Relaxed crystal structures

Bi7MoSi8O28 (P1), relaxed in r2SCAN:
{"group": "P1", "cell": {"a": 7.359, "b": 8.317, "c": 10.364, "alpha": 78.13, "beta": 77, "gamma": 72.79}, "sites": [["Mo", "1a", 0.5665, 0.9306, 0.2472], ["Bi", "1a", 0.9499, 0.5633, 0.2671], ["Bi", "1a", 0.7942, 0.187, 0.4805], ["Bi", "1a", 0.2119, 0.8232, 0.5117], ["Bi", "1a", 0.0584, 0.4382, 0.7424], ["Bi", "1a", 0.4543, 0.056, 0.7664], ["Bi", "1a", 0.2971, 0.6756, -0.0191], ["Bi", "1a", 0.7059, 0.2993, 0.0261], ["Si", "1a", 0.7511, 0.7578, 0.5431], ["Si", "1a", 1.009, 0.9805, 0.2124], ["Si", "1a", -0.011, 0.0139, 0.7874], ["Si", "1a", 0.2623, 0.2519, 0.4533], ["Si", "1a", 0.2482, 0.2473, 0.0483], ["Si", "1a", 0.5231, 0.4795, 0.7154], ["Si", "1a", 0.4841, 0.5358, 0.2836], ["Si", "1a", 0.7535, 0.7404, 0.9654], ["O", "1a", 0.1032, 0.128, 0.1195], ["O", "1a", 0.7242, 0.7676, 0.3896], ["O", "1a", 1.028, 0.9723, 0.3676], ["O", "1a", 0.9809, 0.6868, 0.5542], ["O", "1a", 0.7787, 0.0582, 0.2054], ["O", "1a", 0.1032, 0.8, 0.1599], ["O", "1a", 0.6495, 0.9414, 0.5894], ["O", "1a", 0.3478, 0.4176, 0.3797], ["O", "1a", -0.0198, 0.0283, 0.6289], ["O", "1a", 0.2732, 0.2275, 0.6126], ["O", "1a", 0.216, 0.9317, 0.8015], ["O", "1a", 0.0325, 0.3175, 0.4387], ["O", "1a", 0.3723, 0.0799, 0.3895], ["O", "1a", 0.9006, 0.1945, 0.8419], ["O", "1a", 0.6498, 0.614, 0.6384], ["O", "1a", 0.2448, 0.2726, 0.8874], ["O", "1a", 0.5274, 0.4568, 0.8753], ["O", "1a", 0.4674, 0.1458, 0.0785], ["O", "1a", 0.2982, 0.5673, 0.6967], ["O", "1a", 0.6137, 0.3008, 0.6598], ["O", "1a", 0.1653, 0.4299, 0.0995], ["O", "1a", 0.8684, 0.8779, 0.8725], ["O", "1a", 0.482, 0.5295, 0.1282], ["O", "1a", 0.7493, 0.7479, 0.1227], ["O", "1a", 0.7058, 0.4431, 0.3069], ["O", "1a", 0.5339, 0.8061, 0.9326], ["O", "1a", 0.8643, 0.5516, 0.9288], ["O", "1a", 0.4038, 0.7301, 0.3171]]}

Bi8CoSi7O28 (P1), relaxed in r2SCAN:
{"group": "P1", "cell": {"a": 7.96, "b": 7.994, "c": 10.399, "alpha": 78.16, "beta": 78.4, "gamma": 74.5}, "sites": [["Bi", "1a", 0.556, 0.944, 0.25], ["Bi", "1a", 0.9794, 0.6253, 0.2667], ["Bi", "1a", 0.8632, 0.2466, 0.5161], ["Bi", "1a", 0.1935, 0.8197, 0.5102], ["Bi", "1a", 0.0531, 0.4403, 0.7574], ["Bi", "1a", 0.4801, 0.1239, 0.769], ["Bi", "1a", 0.3526, 0.7469, 0.0192], ["Bi", "1a", 0.6761, 0.3227, 0.0092], ["Co", "1a", 0.7364, 0.8247, 0.5513], ["Si", "1a", 0.9776, 1.0688, 0.2235], ["Si", "1a", 0.0545, -0.0033, 0.803], ["Si", "1a", 0.3092, 0.243, 0.4711], ["Si", "1a", 0.2296, 0.3239, 0.0531], ["Si", "1a", 0.4718, 0.5629, 0.7296], ["Si", "1a", 0.5601, 0.4986, 0.3035], ["Si", "1a", 0.8004, 0.743, 0.9697], ["O", "1a", 0.0883, 0.2119, 0.1387], ["O", "1a", 0.7469, 0.8243, 0.3771], ["O", "1a", 0.9762, 1.0606, 0.383], ["O", "1a", 0.9534, 0.7077, 0.5723], ["O", "1a", 0.7782, 0.129, 0.184], ["O", "1a", 0.0802, 0.8726, 0.1936], ["O", "1a", 0.6799, 1.0391, 0.5968], ["O", "1a", 0.4506, 0.3573, 0.3913], ["O", "1a", 0.0631, 0.0035, 0.6427], ["O", "1a", 0.297, 0.2382, 0.6317], ["O", "1a", 0.2512, 0.9343, 0.8452], ["O", "1a", 0.1127, 0.3418, 0.439], ["O", "1a", 0.3756, 0.0451, 0.4312], ["O", "1a", 0.9528, 0.1938, 0.8304], ["O", "1a", 0.5749, 0.7093, 0.6427], ["O", "1a", 0.2356, 0.3243, 0.8939], ["O", "1a", 0.4691, 0.5591, 0.8879], ["O", "1a", 0.4286, 0.2232, 0.0803], ["O", "1a", 0.2738, 0.6205, 0.688], ["O", "1a", 0.5787, 0.3667, 0.7031], ["O", "1a", 0.1696, 0.5227, 0.0898], ["O", "1a", 0.9396, 0.8559, 0.8829], ["O", "1a", 0.5605, 0.5039, 0.145], ["O", "1a", 0.798, 0.7393, 0.1281], ["O", "1a", 0.7597, 0.4394, 0.3413], ["O", "1a", 0.6011, 0.8448, 0.9446], ["O", "1a", 0.8598, 0.5459, 0.9294], ["O", "1a", 0.4574, 0.6961, 0.3308]]}

Bi7NbSi8O28 (P1), relaxed in r2SCAN:
{"group": "P1", "cell": {"a": 7.358, "b": 8.361, "c": 10.325, "alpha": 78.46, "beta": 77.17, "gamma": 73.22}, "sites": [["Nb", "1a", 0.5642, 0.9368, 0.2455], ["Bi", "1a", 0.9453, 0.5651, 0.265], ["Bi", "1a", 0.794, 0.1871, 0.479], ["Bi", "1a", 0.2086, 0.8234, 0.5137], ["Bi", "1a", 0.0584, 0.4389, 0.7403], ["Bi", "1a", 0.4526, 0.0568, 0.7646], ["Bi", "1a", 0.2975, 0.6752, -0.0212], ["Bi", "1a", 0.705, 0.3027, 0.0233], ["Si", "1a", 0.7521, 0.7577, 0.5428], ["Si", "1a", 1.0161, 0.9784, 0.2083], ["Si", "1a", -0.0136, 0.017, 0.7874], ["Si", "1a", 0.2586, 0.256, 0.4506], ["Si", "1a", 0.249, 0.2515, 0.0447], ["Si", "1a", 0.5249, 0.4798, 0.7122], ["Si", "1a", 0.4816, 0.537, 0.2831], ["Si", "1a", 0.7527, 0.7428, 0.9628], ["O", "1a", 0.1128, 0.125, 0.1179], ["O", "1a", 0.7332, 0.7653, 0.3882], ["O", "1a", 1.0289, 0.9713, 0.3652], ["O", "1a", 0.9805, 0.6909, 0.5586], ["O", "1a", 0.7879, 0.05, 0.1935], ["O", "1a", 0.1083, 0.7979, 0.1573], ["O", "1a", 0.645, 0.9398, 0.5881], ["O", "1a", 0.3412, 0.4226, 0.3789], ["O", "1a", -0.0235, 0.0287, 0.6287], ["O", "1a", 0.2747, 0.2257, 0.6093], ["O", "1a", 0.2129, 0.935, 0.8006], ["O", "1a", 0.0284, 0.3185, 0.4392], ["O", "1a", 0.3704, 0.0905, 0.3793], ["O", "1a", 0.8992, 0.1979, 0.8399], ["O", "1a", 0.6537, 0.6121, 0.6365], ["O", "1a", 0.2433, 0.2745, 0.8839], ["O", "1a", 0.5287, 0.457, 0.8726], ["O", "1a", 0.4699, 0.1583, 0.0724], ["O", "1a", 0.3009, 0.5679, 0.6927], ["O", "1a", 0.6137, 0.3021, 0.6561], ["O", "1a", 0.1616, 0.4326, 0.0954], ["O", "1a", 0.865, 0.8839, 0.875], ["O", "1a", 0.4796, 0.5314, 0.1269], ["O", "1a", 0.7458, 0.745, 0.1225], ["O", "1a", 0.7022, 0.4416, 0.3066], ["O", "1a", 0.5341, 0.8065, 0.929], ["O", "1a", 0.8664, 0.5582, 0.9216], ["O", "1a", 0.4077, 0.729, 0.3184]]}

Bi8CuSi7O28 (P1), relaxed in r2SCAN:
{"group": "P1", "cell": {"a": 8.611, "b": 7.313, "c": 10.313, "alpha": 77.03, "beta": 78.84, "gamma": 73.01}, "sites": [["Bi", "1a", 0.556, 0.944, 0.25], ["Bi", "1a", 0.934, 0.5586, 0.2067], ["Bi", "1a", 0.8055, 0.2199, 0.4974], ["Bi", "1a", 0.1697, 0.8036, 0.4632], ["Bi", "1a", 0.0637, 0.4359, 0.7479], ["Bi", "1a", 0.4481, 0.0464, 0.6993], ["Bi", "1a", 0.3086, 0.7103, -0.0015], ["Bi", "1a", 0.6763, 0.296, -0.0366], ["Cu", "1a", 0.753, 0.7348, 0.5314], ["Si", "1a", 0.9762, 1.0226, 0.1896], ["Si", "1a", 0.0132, -0.0213, 0.7701], ["Si", "1a", 0.2298, 0.2658, 0.435], ["Si", "1a", 0.2535, 0.2452, 0.0236], ["Si", "1a", 0.4555, 0.5304, 0.6944], ["Si", "1a", 0.5094, 0.484, 0.2711], ["Si", "1a", 0.7339, 0.7606, 0.9334], ["O", "1a", 0.1101, 0.142, 0.108], ["O", "1a", 0.7721, 0.7251, 0.352], ["O", "1a", 0.9614, 1.0285, 0.3499], ["O", "1a", 0.9618, 0.6366, 0.5651], ["O", "1a", 0.8019, 0.1148, 0.1355], ["O", "1a", 0.0573, 0.7953, 0.1704], ["O", "1a", 0.6751, 0.9985, 0.5436], ["O", "1a", 0.3724, 0.374, 0.3588], ["O", "1a", 0.0227, -0.0217, 0.6101], ["O", "1a", 0.2109, 0.2676, 0.5958], ["O", "1a", 0.1891, 0.8873, 0.8217], ["O", "1a", 0.0582, 0.3706, 0.3779], ["O", "1a", 0.3029, 0.0383, 0.4165], ["O", "1a", 0.9304, 0.2047, 0.79], ["O", "1a", 0.548, 0.6943, 0.6113], ["O", "1a", 0.264, 0.2356, 0.8644], ["O", "1a", 0.4535, 0.5244, 0.8542], ["O", "1a", 0.4288, 0.1366, 0.0731], ["O", "1a", 0.2714, 0.5987, 0.6512], ["O", "1a", 0.5514, 0.3101, 0.6663], ["O", "1a", 0.1846, 0.4739, 0.0425], ["O", "1a", 0.8824, 0.8558, 0.8517], ["O", "1a", 0.5221, 0.4711, 0.1132], ["O", "1a", 0.7125, 0.7803, 0.0903], ["O", "1a", 0.6849, 0.389, 0.323], ["O", "1a", 0.5636, 0.8645, 0.8735], ["O", "1a", 0.803, 0.5299, 0.9205], ["O", "1a", 0.432, 0.7131, 0.2848]]}

Bi8CuSi7O28 (P1), relaxed in r2SCANh:
{"group": "P1", "cell": {"a": 8.647, "b": 7.281, "c": 10.248, "alpha": 76.94, "beta": 78.91, "gamma": 73.03}, "sites": [["Bi", "1a", 0.556, 0.944, 0.25], ["Bi", "1a", 0.9355, 0.5615, 0.2078], ["Bi", "1a", 0.8064, 0.2196, 0.4982], ["Bi", "1a", 0.1702, 0.806, 0.4632], ["Bi", "1a", 0.0655, 0.4362, 0.7459], ["Bi", "1a", 0.4509, 0.0466, 0.6985], ["Bi", "1a", 0.3088, 0.7114, -0.0002], ["Bi", "1a", 0.6775, 0.2993, -0.0365], ["Cu", "1a", 0.752, 0.7319, 0.5357], ["Si", "1a", 0.9758, 1.0258, 0.1901], ["Si", "1a", 0.0139, -0.02, 0.7713], ["Si", "1a", 0.2292, 0.2676, 0.4346], ["Si", "1a", 0.2526, 0.2476, 0.0254], ["Si", "1a", 0.4536, 0.5311, 0.6951], ["Si", "1a", 0.51, 0.4832, 0.2724], ["Si", "1a", 0.7339, 0.764, 0.9333], ["O", "1a", 0.1095, 0.145, 0.1097], ["O", "1a", 0.7727, 0.7226, 0.3553], ["O", "1a", 0.9599, 1.0311, 0.3513], ["O", "1a", 0.9642, 0.6351, 0.5658], ["O", "1a", 0.8042, 0.1179, 0.1337], ["O", "1a", 0.0564, 0.7976, 0.1722], ["O", "1a", 0.6794, 0.9947, 0.5491], ["O", "1a", 0.3707, 0.3765, 0.3586], ["O", "1a", 0.0252, -0.0219, 0.6109], ["O", "1a", 0.2098, 0.2701, 0.5959], ["O", "1a", 0.1866, 0.8864, 0.8258], ["O", "1a", 0.0592, 0.3716, 0.3767], ["O", "1a", 0.3016, 0.0398, 0.4169], ["O", "1a", 0.9332, 0.2077, 0.7898], ["O", "1a", 0.5466, 0.6934, 0.6102], ["O", "1a", 0.2601, 0.2412, 0.8649], ["O", "1a", 0.452, 0.5274, 0.8551], ["O", "1a", 0.4266, 0.1356, 0.0737], ["O", "1a", 0.2697, 0.599, 0.6524], ["O", "1a", 0.5485, 0.3101, 0.6679], ["O", "1a", 0.1864, 0.4759, 0.046], ["O", "1a", 0.8804, 0.8616, 0.8523], ["O", "1a", 0.5243, 0.4702, 0.1138], ["O", "1a", 0.7115, 0.7833, 0.0908], ["O", "1a", 0.6826, 0.3845, 0.3265], ["O", "1a", 0.5653, 0.8669, 0.872], ["O", "1a", 0.8034, 0.5331, 0.919], ["O", "1a", 0.4351, 0.7131, 0.2854]]}

Bi8VSi7O28 (P1), relaxed in r2SCAN:
{"group": "P1", "cell": {"a": 7.906, "b": 8.073, "c": 10.388, "alpha": 77.9, "beta": 78.41, "gamma": 74.49}, "sites": [["Bi", "1a", 0.556, 0.944, 0.25], ["Bi", "1a", 0.9849, 0.6241, 0.2683], ["Bi", "1a", 0.8667, 0.2488, 0.518], ["Bi", "1a", 0.1908, 0.8216, 0.5147], ["Bi", "1a", 0.051, 0.443, 0.7572], ["Bi", "1a", 0.4798, 0.1308, 0.7763], ["Bi", "1a", 0.356, 0.7471, 0.0195], ["Bi", "1a", 0.6783, 0.3245, 0.012], ["V", "1a", 0.7286, 0.8338, 0.5521], ["Si", "1a", 0.9784, 1.0683, 0.2261], ["Si", "1a", 0.0564, -0.0002, 0.8056], ["Si", "1a", 0.3164, 0.2429, 0.4734], ["Si", "1a", 0.229, 0.325, 0.0551], ["Si", "1a", 0.4699, 0.565, 0.73], ["Si", "1a", 0.5636, 0.5014, 0.3051], ["Si", "1a", 0.8049, 0.7436, 0.9711], ["O", "1a", 0.0887, 0.212, 0.142], ["O", "1a", 0.7464, 0.8213, 0.3806], ["O", "1a", 0.9726, 1.0606, 0.3867], ["O", "1a", 0.9459, 0.7219, 0.5824], ["O", "1a", 0.7778, 0.1275, 0.186], ["O", "1a", 0.0827, 0.8746, 0.1971], ["O", "1a", 0.6812, 1.0392, 0.6043], ["O", "1a", 0.456, 0.3604, 0.3952], ["O", "1a", 0.0667, 0.0072, 0.6447], ["O", "1a", 0.3011, 0.2382, 0.6345], ["O", "1a", 0.2552, 0.939, 0.8474], ["O", "1a", 0.1182, 0.3391, 0.4397], ["O", "1a", 0.387, 0.0479, 0.4328], ["O", "1a", 0.9517, 0.1935, 0.8336], ["O", "1a", 0.5667, 0.7144, 0.639], ["O", "1a", 0.2332, 0.3275, 0.8958], ["O", "1a", 0.4714, 0.5625, 0.8875], ["O", "1a", 0.4305, 0.2247, 0.0802], ["O", "1a", 0.2684, 0.6199, 0.692], ["O", "1a", 0.5793, 0.3722, 0.7028], ["O", "1a", 0.1704, 0.5208, 0.0923], ["O", "1a", 0.9444, 0.8568, 0.8855], ["O", "1a", 0.563, 0.5044, 0.1469], ["O", "1a", 0.8015, 0.7392, 0.1301], ["O", "1a", 0.7657, 0.4425, 0.3417], ["O", "1a", 0.6038, 0.8442, 0.946], ["O", "1a", 0.8637, 0.5493, 0.9297], ["O", "1a", 0.4595, 0.6968, 0.3311]]}

Bi7TiSi8O28 (P1), relaxed in r2SCAN:
{"group": "P1", "cell": {"a": 7.391, "b": 8.208, "c": 10.407, "alpha": 78.1, "beta": 76.95, "gamma": 72.93}, "sites": [["Ti", "1a", 0.565, 0.9381, 0.2487], ["Bi", "1a", 0.9396, 0.5704, 0.2653], ["Bi", "1a", 0.7898, 0.1907, 0.4818], ["Bi", "1a", 0.2103, 0.8297, 0.5113], ["Bi", "1a", 0.0606, 0.439, 0.7416], ["Bi", "1a", 0.4531, 0.056, 0.7667], ["Bi", "1a", 0.2918, 0.6764, -0.018], ["Bi", "1a", 0.7034, 0.3053, 0.0238], ["Si", "1a", 0.754, 0.7593, 0.5422], ["Si", "1a", 1.0034, 0.9831, 0.2146], ["Si", "1a", -0.0121, 0.0137, 0.7869], ["Si", "1a", 0.2564, 0.2594, 0.4518], ["Si", "1a", 0.2459, 0.2481, 0.0487], ["Si", "1a", 0.5223, 0.4822, 0.7164], ["Si", "1a", 0.4802, 0.5443, 0.2815], ["Si", "1a", 0.7479, 0.7412, 0.968], ["O", "1a", 0.0899, 0.1366, 0.1206], ["O", "1a", 0.7283, 0.77, 0.3897], ["O", "1a", 1.0252, 0.9763, 0.3681], ["O", "1a", 0.9818, 0.6887, 0.5562], ["O", "1a", 0.7723, 0.0503, 0.2108], ["O", "1a", 0.102, 0.8012, 0.1621], ["O", "1a", 0.6504, 0.9453, 0.5879], ["O", "1a", 0.3383, 0.4301, 0.3782], ["O", "1a", -0.0211, 0.0294, 0.6287], ["O", "1a", 0.27, 0.2351, 0.6104], ["O", "1a", 0.2144, 0.933, 0.7984], ["O", "1a", 0.0271, 0.3234, 0.4402], ["O", "1a", 0.3675, 0.0848, 0.3877], ["O", "1a", 0.8988, 0.1967, 0.8409], ["O", "1a", 0.6516, 0.6153, 0.6391], ["O", "1a", 0.2439, 0.2707, 0.888], ["O", "1a", 0.5251, 0.4588, 0.876], ["O", "1a", 0.4602, 0.1435, 0.0821], ["O", "1a", 0.2989, 0.571, 0.698], ["O", "1a", 0.6117, 0.3005, 0.6623], ["O", "1a", 0.1669, 0.4357, 0.0952], ["O", "1a", 0.8717, 0.8727, 0.8721], ["O", "1a", 0.4799, 0.5346, 0.127], ["O", "1a", 0.7415, 0.7546, 0.1235], ["O", "1a", 0.698, 0.4455, 0.3071], ["O", "1a", 0.5317, 0.8099, 0.9317], ["O", "1a", 0.8534, 0.5465, 0.9355], ["O", "1a", 0.4115, 0.7441, 0.3107]]}

Bi7CrSi8O28 (P1), relaxed in r2SCAN:
{"group": "P1", "cell": {"a": 7.353, "b": 8.227, "c": 10.353, "alpha": 78.12, "beta": 76.87, "gamma": 72.57}, "sites": [["Cr", "1a", 0.5723, 0.9264, 0.2519], ["Bi", "1a", 0.9499, 0.5611, 0.2677], ["Bi", "1a", 0.7936, 0.1839, 0.4798], ["Bi", "1a", 0.2154, 0.8202, 0.5093], ["Bi", "1a", 0.056, 0.4365, 0.7464], ["Bi", "1a", 0.4541, 0.0538, 0.7666], ["Bi", "1a", 0.2945, 0.6726, -0.0209], ["Bi", "1a", 0.702, 0.2934, 0.0297], ["Si", "1a", 0.7521, 0.7568, 0.5401], ["Si", "1a", 1.0019, 0.9771, 0.214], ["Si", "1a", -0.0117, 0.0122, 0.7866], ["Si", "1a", 0.2677, 0.2479, 0.4499], ["Si", "1a", 0.2464, 0.2398, 0.0525], ["Si", "1a", 0.5231, 0.4775, 0.7158], ["Si", "1a", 0.486, 0.5382, 0.2808], ["Si", "1a", 0.7471, 0.7424, 0.9704], ["O", "1a", 0.0879, 0.1304, 0.1194], ["O", "1a", 0.7196, 0.7723, 0.3872], ["O", "1a", 1.0273, 0.97, 0.3675], ["O", "1a", 0.9827, 0.6809, 0.5491], ["O", "1a", 0.7692, 0.0504, 0.2116], ["O", "1a", 0.1023, 0.7964, 0.1598], ["O", "1a", 0.654, 0.9414, 0.589], ["O", "1a", 0.3506, 0.4181, 0.3784], ["O", "1a", -0.0192, 0.0258, 0.628], ["O", "1a", 0.2726, 0.2258, 0.6104], ["O", "1a", 0.2153, 0.9277, 0.8006], ["O", "1a", 0.0386, 0.3116, 0.4327], ["O", "1a", 0.3821, 0.0721, 0.3861], ["O", "1a", 0.9023, 0.1956, 0.8409], ["O", "1a", 0.649, 0.6127, 0.6357], ["O", "1a", 0.246, 0.2695, 0.8904], ["O", "1a", 0.5301, 0.4547, 0.8752], ["O", "1a", 0.4629, 0.1318, 0.0857], ["O", "1a", 0.2973, 0.5663, 0.699], ["O", "1a", 0.6135, 0.2961, 0.6613], ["O", "1a", 0.1691, 0.4251, 0.1034], ["O", "1a", 0.8639, 0.8785, 0.8737], ["O", "1a", 0.4827, 0.5287, 0.1264], ["O", "1a", 0.7375, 0.7582, 0.1271], ["O", "1a", 0.7077, 0.4411, 0.3032], ["O", "1a", 0.53, 0.805, 0.9328], ["O", "1a", 0.8623, 0.5492, 0.9379], ["O", "1a", 0.4092, 0.7364, 0.3123]]}

Bi7WSi8O28 (P1), relaxed in r2SCAN:
{"group": "P1", "cell": {"a": 7.335, "b": 8.345, "c": 10.321, "alpha": 78.21, "beta": 77.18, "gamma": 72.93}, "sites": [["W", "1a", 0.5639, 0.9298, 0.2455], ["Bi", "1a", 0.9528, 0.5629, 0.2677], ["Bi", "1a", 0.7947, 0.1871, 0.479], ["Bi", "1a", 0.2115, 0.8234, 0.5117], ["Bi", "1a", 0.0593, 0.4376, 0.7415], ["Bi", "1a", 0.4562, 0.056, 0.7664], ["Bi", "1a", 0.2982, 0.6751, -0.0207], ["Bi", "1a", 0.7079, 0.2996, 0.0265], ["Si", "1a", 0.7504, 0.7581, 0.5423], ["Si", "1a", 1.0092, 0.9804, 0.2103], ["Si", "1a", -0.0106, 0.0144, 0.7879], ["Si", "1a", 0.2641, 0.2526, 0.4522], ["Si", "1a", 0.2479, 0.2473, 0.0487], ["Si", "1a", 0.5246, 0.4791, 0.7143], ["Si", "1a", 0.4854, 0.5359, 0.2836], ["Si", "1a", 0.755, 0.74, 0.9651], ["O", "1a", 0.1001, 0.1297, 0.1173], ["O", "1a", 0.7226, 0.7671, 0.3884], ["O", "1a", 1.0285, 0.9725, 0.366], ["O", "1a", 0.9812, 0.6881, 0.5529], ["O", "1a", 0.778, 0.0564, 0.2026], ["O", "1a", 0.1045, 0.8008, 0.1576], ["O", "1a", 0.6481, 0.9405, 0.5891], ["O", "1a", 0.3471, 0.42, 0.3806], ["O", "1a", -0.0202, 0.0278, 0.6289], ["O", "1a", 0.2751, 0.2261, 0.6123], ["O", "1a", 0.2169, 0.9324, 0.8019], ["O", "1a", 0.0333, 0.3167, 0.4383], ["O", "1a", 0.3757, 0.0843, 0.3856], ["O", "1a", 0.9013, 0.1946, 0.8421], ["O", "1a", 0.6515, 0.6133, 0.6378], ["O", "1a", 0.2465, 0.2737, 0.8868], ["O", "1a", 0.5291, 0.4558, 0.8748], ["O", "1a", 0.4671, 0.1456, 0.0803], ["O", "1a", 0.2991, 0.5674, 0.6953], ["O", "1a", 0.615, 0.3015, 0.658], ["O", "1a", 0.1651, 0.4288, 0.1006], ["O", "1a", 0.8684, 0.8794, 0.874], ["O", "1a", 0.4823, 0.5296, 0.1279], ["O", "1a", 0.7493, 0.7457, 0.1237], ["O", "1a", 0.7076, 0.4426, 0.3068], ["O", "1a", 0.5357, 0.8042, 0.9306], ["O", "1a", 0.8681, 0.553, 0.9273], ["O", "1a", 0.4058, 0.7294, 0.3174]]}

Bi8NiSi7O28 (P1), relaxed in r2SCAN:
{"group": "P1", "cell": {"a": 8.578, "b": 7.315, "c": 10.324, "alpha": 77.36, "beta": 78.8, "gamma": 73.19}, "sites": [["Bi", "1a", 0.556, 0.944, 0.25], ["Bi", "1a", 0.9296, 0.5548, 0.2071], ["Bi", "1a", 0.8052, 0.2176, 0.4966], ["Bi", "1a", 0.1718, 0.8004, 0.463], ["Bi", "1a", 0.061, 0.4367, 0.7524], ["Bi", "1a", 0.4411, 0.0482, 0.703], ["Bi", "1a", 0.3065, 0.7057, -0.0022], ["Bi", "1a", 0.6752, 0.2941, -0.0358], ["Ni", "1a", 0.752, 0.7423, 0.5262], ["Si", "1a", 0.9761, 1.0189, 0.1889], ["Si", "1a", 0.0111, -0.0221, 0.7707], ["Si", "1a", 0.228, 0.2635, 0.4375], ["Si", "1a", 0.2557, 0.2394, 0.0219], ["Si", "1a", 0.4596, 0.5225, 0.6936], ["Si", "1a", 0.5075, 0.4831, 0.2722], ["Si", "1a", 0.7312, 0.7597, 0.9348], ["O", "1a", 0.112, 0.1353, 0.1051], ["O", "1a", 0.7724, 0.7307, 0.3487], ["O", "1a", 0.9624, 1.0286, 0.3483], ["O", "1a", 0.9466, 0.6236, 0.5749], ["O", "1a", 0.8007, 0.113, 0.136], ["O", "1a", 0.0552, 0.7917, 0.1692], ["O", "1a", 0.6699, 0.9991, 0.5367], ["O", "1a", 0.3729, 0.3687, 0.3602], ["O", "1a", 0.0178, -0.0271, 0.6118], ["O", "1a", 0.211, 0.2656, 0.5981], ["O", "1a", 0.1888, 0.8864, 0.8203], ["O", "1a", 0.0562, 0.3713, 0.381], ["O", "1a", 0.2986, 0.0355, 0.4194], ["O", "1a", 0.9304, 0.2035, 0.7913], ["O", "1a", 0.5647, 0.6712, 0.6051], ["O", "1a", 0.2702, 0.2261, 0.8627], ["O", "1a", 0.4567, 0.5238, 0.8519], ["O", "1a", 0.4303, 0.1357, 0.0734], ["O", "1a", 0.2773, 0.5974, 0.6484], ["O", "1a", 0.5515, 0.2993, 0.6699], ["O", "1a", 0.1838, 0.469, 0.0371], ["O", "1a", 0.8804, 0.8558, 0.8549], ["O", "1a", 0.5196, 0.4705, 0.1145], ["O", "1a", 0.7099, 0.7776, 0.0921], ["O", "1a", 0.6843, 0.3908, 0.3233], ["O", "1a", 0.561, 0.8629, 0.8748], ["O", "1a", 0.8008, 0.5295, 0.9219], ["O", "1a", 0.4294, 0.7114, 0.2878]]}
